Relaxed structures from a DFT study of 1,2,4-triazole adsorbed on amorphous Si2N2O with 1.7 NH2, 3.4 OH and 3.4 NH per nm²

They can include metastable forms and reference structures, such as a clean host or a free molecule. Learned potentials proposed many of the starting structures, and made any amorphous part.

A slab (C2H27N41O18Si35), relaxed in r2SCAN+rVV10 with the first 43 atoms held:
123
Lattice="10.922 0 0 0.0679 10.7905 0 0 0 33" pbc="T T F"
H 0.708 9.594 5
H 10.115 7.177 5.79
N 0.896 10.101 5.853
H 7.609 5.787 5.981
H 4.85 7.588 6.139
H 3.106 3.447 6.18
H 0.412 4.178 6.151
H 6.426 8.573 6.28
H 3.903 5.499 6.486
H 7.761 3.693 6.649
O 9.733 1.228 6.785
H 4.053 0.94 6.923
N 7.094 8.241 6.956
Si 10.594 10.637 6.956
N 2.712 3.195 7.079
Si 4.576 6.609 7.206
Si 7.427 6.565 7.23
Si 10.137 7.73 7.165
N 9.49 9.339 7.226
N 7.232 0.273 7.261
Si 1.631 9.395 7.302
H 3.095 9.39 7.338
N 7.762 3.068 7.436
Si 1.142 3.917 7.402
H 6.286 0.528 7.525
Si 8.35 1.5 7.583
N 0.922 7.84 7.628
Si 3.59 1.934 7.909
Si 7.85 9.495 7.861
N 6.018 6.035 8.082
N 8.939 6.819 8.06
N 0.775 10.541 8.269
N 3.588 7.161 8.469
O 0.424 2.97 8.571
N 1.164 5.246 8.554
Si 1.85 6.815 8.665
O 4.874 2.335 8.835
O 2.588 1.441 9.069
Si 8.107 3.356 9.133
N 8.503 1.684 9.304
N 9.365 4.446 9.44
Si 9.002 6.091 9.548
Si 0.161 4.258 9.594
Si 1.453 0.443 9.611
N 7.652 9.658 9.616
Si 6.158 5.463 9.725
N 6.686 3.828 9.953
Si 3.832 7.179 10.188
Si 7.766 0.538 10.258
Si 5.567 2.565 10.293
O 10.331 6.614 10.294
N 2.1 7.261 10.346
O 2.443 10.035 10.273
N 7.521 6.31 10.373
O 4.793 5.891 10.495
N 0.425 1.039 10.892
N 6.269 1.109 10.974
O 4.394 8.372 11.145
Si 1.797 8.783 11.071
N 0.127 9.113 11.097
O 4.606 3.371 11.305
N 0.42 4.021 11.322
Si 7.957 9.213 11.33
N 8.792 10.73 11.543
Si 10.416 7.641 11.561
Si 10.46 10.621 11.706
Si 0.83 2.417 11.869
Si 7.994 6.406 12.009
N 8.814 7.909 11.981
N 2.455 2.234 12.302
N 6.639 9.333 12.444
Si 5.931 0.189 12.469
Si 3.671 3.383 12.597
Si 10.751 5.075 12.706
N 8.987 5.165 12.749
N 0.365 6.742 12.702
N 2.308 8.681 12.719
Si 3.98 8.988 12.655
N 4.315 10.691 12.744
O 3.164 4.827 13.106
N 6.82 6.408 13.227
O 10.913 2.158 13.269
O 10.698 10.492 13.339
Si 3.242 1.132 13.394
O 6.59 1.026 13.716
Si 6.42 8.052 13.672
Si 1.37 7.678 13.777
N 4.349 2.434 13.882
O 6.828 3.687 13.865
Si 7.705 5.046 13.946
N 4.765 8.217 13.954
N 0.592 4.582 14.164
Si 0.327 0.898 14.264
Si 5.982 2.388 14.396
H 4.221 7.481 14.403
N 2.024 0.669 14.483
H 0.334 3.679 14.532
Si 2.235 5.017 14.47
H 10.814 9.138 14.484
N 2.343 6.686 14.787
O 0.485 8.486 14.887
O 7.34 8.334 15.019
H 2.295 10.763 15.19
H 7.782 7.526 15.339
H 3.387 3.427 15.454
N 8.253 5.408 15.526
O 10.605 1.049 15.71
O 2.798 4.151 15.719
H 9.257 5.447 15.655
H 2.193 6.921 15.762
H 9.747 0.704 16.064
N 6.062 2.424 16.093
H 7.416 9.604 16.154
H 7.812 4.946 16.31
H 6.948 2.241 16.544
H 5.321 2.007 16.635
N 7.483 10.239 16.966
N 8.439 0.311 17.095
C 6.689 10.333 18.038
H 5.803 9.732 18.166
C 8.199 0.89 18.265
H 8.86 1.641 18.669
N 7.082 0.453 18.884

A slab (C2H27N41O18Si35), relaxed in r2SCAN+rVV10 with the first 43 atoms held:
123
Lattice="10.922 0 0 0.0679 10.7905 0 0 0 33" pbc="T T F"
H 0.708 9.594 5
H 10.115 7.177 5.79
N 0.896 10.101 5.853
H 7.609 5.787 5.981
H 4.85 7.588 6.139
H 3.106 3.447 6.18
H 0.412 4.178 6.151
H 6.426 8.573 6.28
H 3.903 5.499 6.486
H 7.761 3.693 6.649
O 9.733 1.228 6.785
H 4.053 0.94 6.923
N 7.094 8.241 6.956
Si 10.594 10.637 6.956
N 2.712 3.195 7.079
Si 4.576 6.609 7.206
Si 7.427 6.565 7.23
Si 10.137 7.73 7.165
N 9.49 9.339 7.226
N 7.232 0.273 7.261
Si 1.631 9.395 7.302
H 3.095 9.39 7.338
N 7.762 3.068 7.436
Si 1.142 3.917 7.402
H 6.286 0.528 7.525
Si 8.35 1.5 7.583
N 0.922 7.84 7.628
Si 3.59 1.934 7.909
Si 7.85 9.495 7.861
N 6.018 6.035 8.082
N 8.939 6.819 8.06
N 0.775 10.541 8.269
N 3.588 7.161 8.469
O 0.424 2.97 8.571
N 1.164 5.246 8.554
Si 1.85 6.815 8.665
O 4.874 2.335 8.835
O 2.588 1.441 9.069
Si 8.107 3.356 9.133
N 8.503 1.684 9.304
N 9.365 4.446 9.44
Si 9.002 6.091 9.548
Si 0.161 4.258 9.594
Si 1.457 0.441 9.608
N 7.65 9.661 9.617
Si 6.16 5.465 9.727
N 6.686 3.828 9.954
Si 3.832 7.18 10.19
Si 7.764 0.541 10.261
Si 5.564 2.567 10.293
O 10.334 6.612 10.29
N 2.102 7.26 10.346
O 2.448 10.036 10.274
N 7.521 6.311 10.38
O 4.797 5.896 10.498
N 0.426 1.042 10.88
N 6.264 1.112 10.98
Si 1.798 8.783 11.068
N 0.128 9.11 11.076
O 4.39 8.371 11.156
O 4.595 3.37 11.297
N 0.422 4.02 11.319
Si 7.958 9.217 11.33
N 8.796 10.734 11.543
Si 10.421 7.641 11.554
Si 10.465 10.619 11.686
Si 0.83 2.416 11.864
Si 8.001 6.413 12.018
N 8.82 7.916 11.977
N 2.451 2.224 12.312
N 6.637 9.344 12.441
Si 5.923 0.195 12.476
Si 3.673 3.373 12.598
Si 10.75 5.07 12.703
N 8.983 5.157 12.745
N 0.366 6.737 12.695
N 2.3 8.682 12.721
Si 3.97 8.991 12.661
N 4.309 10.689 12.785
O 3.168 4.821 13.102
O 10.887 2.152 13.249
N 6.857 6.444 13.265
O 10.734 10.479 13.31
Si 3.228 1.14 13.435
O 6.597 1.029 13.722
Si 6.444 8.08 13.69
Si 1.361 7.675 13.78
N 4.356 2.432 13.884
O 6.726 3.76 13.879
Si 7.71 5.049 13.963
N 4.763 8.208 13.961
Si 0.329 0.895 14.239
N 0.602 4.574 14.153
H 4.242 7.408 14.326
Si 5.999 2.388 14.402
N 2 0.723 14.539
H 0.327 3.686 14.544
Si 2.242 5.014 14.466
H 10.792 9.12 14.5
N 2.348 6.684 14.778
O 0.456 8.455 14.888
O 7.277 8.463 15.051
H 2.283 0.201 15.375
H 7.768 7.723 15.431
H 3.313 3.367 15.462
N 8.289 5.278 15.545
H 9.521 0.952 15.644
H 9.265 5.526 15.643
H 4.833 9.212 15.59
O 10.481 1.002 15.657
O 2.82 4.162 15.721
H 2.229 6.933 15.754
N 6.302 2.303 16.073
H 8.026 4.613 16.259
N 4.805 9.77 16.455
H 6.201 1.424 16.561
H 5.955 3.043 16.666
N 3.687 10.456 16.775
H 6.724 9.526 17.335
C 5.744 9.972 17.389
C 3.96 0.262 17.908
N 5.288 10.787 18.329
H 3.275 0.905 18.437

A slab (C2H27N41O18Si35), relaxed in r2SCAN+rVV10 with the first 43 atoms held:
123
Lattice="10.922 0 0 0.0679 10.7905 0 0 0 33" pbc="T T F"
H 0.708 9.594 5
H 10.115 7.177 5.79
N 0.896 10.101 5.853
H 7.609 5.787 5.981
H 4.85 7.588 6.139
H 3.106 3.447 6.18
H 0.412 4.178 6.151
H 6.426 8.573 6.28
H 3.903 5.499 6.486
H 7.761 3.693 6.649
O 9.733 1.228 6.785
H 4.053 0.94 6.923
N 7.094 8.241 6.956
Si 10.594 10.637 6.956
N 2.712 3.195 7.079
Si 4.576 6.609 7.206
Si 7.427 6.565 7.23
Si 10.137 7.73 7.165
N 9.49 9.339 7.226
N 7.232 0.273 7.261
Si 1.631 9.395 7.302
H 3.095 9.39 7.338
N 7.762 3.068 7.436
Si 1.142 3.917 7.402
H 6.286 0.528 7.525
Si 8.35 1.5 7.583
N 0.922 7.84 7.628
Si 3.59 1.934 7.909
Si 7.85 9.495 7.861
N 6.018 6.035 8.082
N 8.939 6.819 8.06
N 0.775 10.541 8.269
N 3.588 7.161 8.469
O 0.424 2.97 8.571
N 1.164 5.246 8.554
Si 1.85 6.815 8.665
O 4.874 2.335 8.835
O 2.588 1.441 9.069
Si 8.107 3.356 9.133
N 8.503 1.684 9.304
N 9.365 4.446 9.44
Si 9.002 6.091 9.548
Si 0.161 4.258 9.594
Si 1.457 0.44 9.61
N 7.654 9.657 9.609
Si 6.162 5.465 9.728
N 6.686 3.828 9.953
Si 3.83 7.172 10.189
Si 7.768 0.536 10.254
Si 5.569 2.563 10.289
O 10.332 6.606 10.3
N 2.099 7.254 10.348
O 2.447 10.032 10.269
N 7.524 6.307 10.387
O 4.793 5.886 10.496
N 0.433 1.04 10.891
N 6.264 1.103 10.96
O 4.383 8.367 11.146
Si 1.801 8.779 11.068
N 0.13 9.108 11.073
O 4.608 3.351 11.312
N 0.416 4.021 11.323
Si 7.958 9.211 11.317
N 8.796 10.727 11.536
Si 10.42 7.643 11.558
Si 10.464 10.613 11.691
Si 0.828 2.418 11.874
Si 8.002 6.416 12.028
N 8.819 7.917 11.978
N 2.45 2.239 12.333
Si 5.913 0.175 12.439
N 6.622 9.33 12.404
Si 3.683 3.373 12.609
Si 10.749 5.078 12.713
N 0.36 6.748 12.711
N 2.302 8.681 12.721
Si 3.976 8.979 12.659
N 4.299 10.687 12.744
N 8.985 5.17 12.777
O 3.204 4.828 13.108
O 10.898 2.145 13.267
N 6.837 6.434 13.259
O 10.716 10.459 13.315
Si 3.23 1.125 13.415
O 6.592 0.987 13.694
Si 6.434 8.084 13.68
O 6.834 3.649 13.778
Si 1.37 7.678 13.786
N 4.357 2.419 13.903
Si 7.671 5.032 13.946
N 4.771 8.217 13.954
N 0.628 4.567 14.137
Si 0.296 0.872 14.248
Si 6.009 2.361 14.362
H 4.24 7.473 14.402
N 2 0.669 14.51
H 0.38 3.658 14.493
Si 2.259 5.017 14.46
H 10.778 9.087 14.565
N 2.355 6.683 14.782
O 0.513 8.477 14.925
O 7.399 8.408 14.968
H 7.53 9.339 15.172
H 2.261 10.712 15.168
H 3.389 3.409 15.426
O 10.383 0.912 15.615
N 8.095 5.188 15.604
O 2.819 4.144 15.707
H 2.229 6.916 15.761
H 8.203 6.157 15.89
N 6.193 2.385 16.061
H 7.426 4.731 16.219
H 10.567 1.643 16.263
H 7.071 2.063 16.446
H 9.723 4.524 16.426
H 5.433 2.053 16.636
N 10.472 4.295 17.096
N 10.912 3.03 17.264
C 0.223 5.111 17.914
H 0.045 6.174 17.957
C 0.925 3.167 18.195
H 1.487 2.321 18.558
N 1.103 4.43 18.633

A slab (C2H27N41O18Si35), relaxed in r2SCAN+rVV10 with the first 43 atoms held:
123
Lattice="10.922 0 0 0.0679 10.7905 0 0 0 33" pbc="T T F"
H 0.708 9.594 5
H 10.115 7.177 5.79
N 0.896 10.101 5.853
H 7.609 5.787 5.981
H 4.85 7.588 6.139
H 3.106 3.447 6.18
H 0.412 4.178 6.151
H 6.426 8.573 6.28
H 3.903 5.499 6.486
H 7.761 3.693 6.649
O 9.733 1.228 6.785
H 4.053 0.94 6.923
N 7.094 8.241 6.956
Si 10.594 10.637 6.956
N 2.712 3.195 7.079
Si 4.576 6.609 7.206
Si 7.427 6.565 7.23
Si 10.137 7.73 7.165
N 9.49 9.339 7.226
N 7.232 0.273 7.261
Si 1.631 9.395 7.302
H 3.095 9.39 7.338
N 7.762 3.068 7.436
Si 1.142 3.917 7.402
H 6.286 0.528 7.525
Si 8.35 1.5 7.583
N 0.922 7.84 7.628
Si 3.59 1.934 7.909
Si 7.85 9.495 7.861
N 6.018 6.035 8.082
N 8.939 6.819 8.06
N 0.775 10.541 8.269
N 3.588 7.161 8.469
O 0.424 2.97 8.571
N 1.164 5.246 8.554
Si 1.85 6.815 8.665
O 4.874 2.335 8.835
O 2.588 1.441 9.069
Si 8.107 3.356 9.133
N 8.503 1.684 9.304
N 9.365 4.446 9.44
Si 9.002 6.091 9.548
Si 0.161 4.258 9.594
Si 1.453 0.443 9.611
N 7.652 9.658 9.617
Si 6.158 5.465 9.725
N 6.687 3.829 9.954
Si 3.833 7.183 10.189
Si 7.766 0.539 10.26
Si 5.567 2.566 10.291
O 10.331 6.614 10.294
N 2.101 7.262 10.346
O 2.442 10.037 10.275
N 7.521 6.311 10.373
O 4.796 5.897 10.496
N 0.422 1.039 10.889
N 6.269 1.112 10.976
O 4.392 8.377 11.146
Si 1.797 8.783 11.072
N 0.127 9.112 11.097
O 4.597 3.376 11.291
N 0.417 4.021 11.322
Si 7.957 9.214 11.332
N 8.793 10.73 11.545
Si 10.416 7.641 11.561
Si 10.461 10.62 11.706
Si 0.826 2.416 11.867
Si 7.993 6.407 12.01
N 8.814 7.909 11.982
N 2.451 2.233 12.297
N 6.641 9.338 12.449
Si 5.934 0.195 12.474
Si 3.664 3.388 12.582
Si 10.746 5.072 12.705
N 8.98 5.158 12.748
N 0.363 6.739 12.703
N 2.307 8.682 12.721
Si 3.979 8.993 12.659
N 4.317 10.697 12.753
O 3.15 4.832 13.089
N 6.823 6.415 13.231
O 10.905 2.157 13.265
O 10.706 10.49 13.338
Si 3.241 1.14 13.398
O 6.603 1.04 13.712
Si 6.419 8.057 13.677
Si 1.37 7.676 13.777
N 4.343 2.449 13.87
O 6.779 3.715 13.899
Si 7.697 5.047 13.95
N 4.763 8.219 13.954
N 0.59 4.579 14.163
Si 0.324 0.901 14.264
Si 5.967 2.376 14.407
H 4.22 7.483 14.404
N 2.021 0.691 14.494
H 0.326 3.68 14.537
Si 2.234 5.016 14.461
H 10.816 9.136 14.487
N 2.343 6.682 14.788
O 0.482 8.478 14.889
O 7.334 8.336 15.027
H 2.238 0.039 15.238
H 7.778 7.529 15.344
H 3.293 3.348 15.405
N 8.273 5.402 15.522
H 9.279 5.484 15.614
O 10.594 1.051 15.707
O 2.822 4.145 15.701
H 2.186 6.916 15.762
H 9.742 0.691 16.062
N 6.014 2.204 16.091
H 7.407 9.567 16.205
H 7.894 4.89 16.307
H 6.849 1.901 16.567
H 5.418 2.749 16.693
N 7.506 10.179 17.031
N 8.451 0.272 17.121
C 6.764 10.243 18.14
C 8.258 0.826 18.312
H 5.89 9.631 18.297
H 8.922 1.585 18.695
N 7.182 0.356 18.978
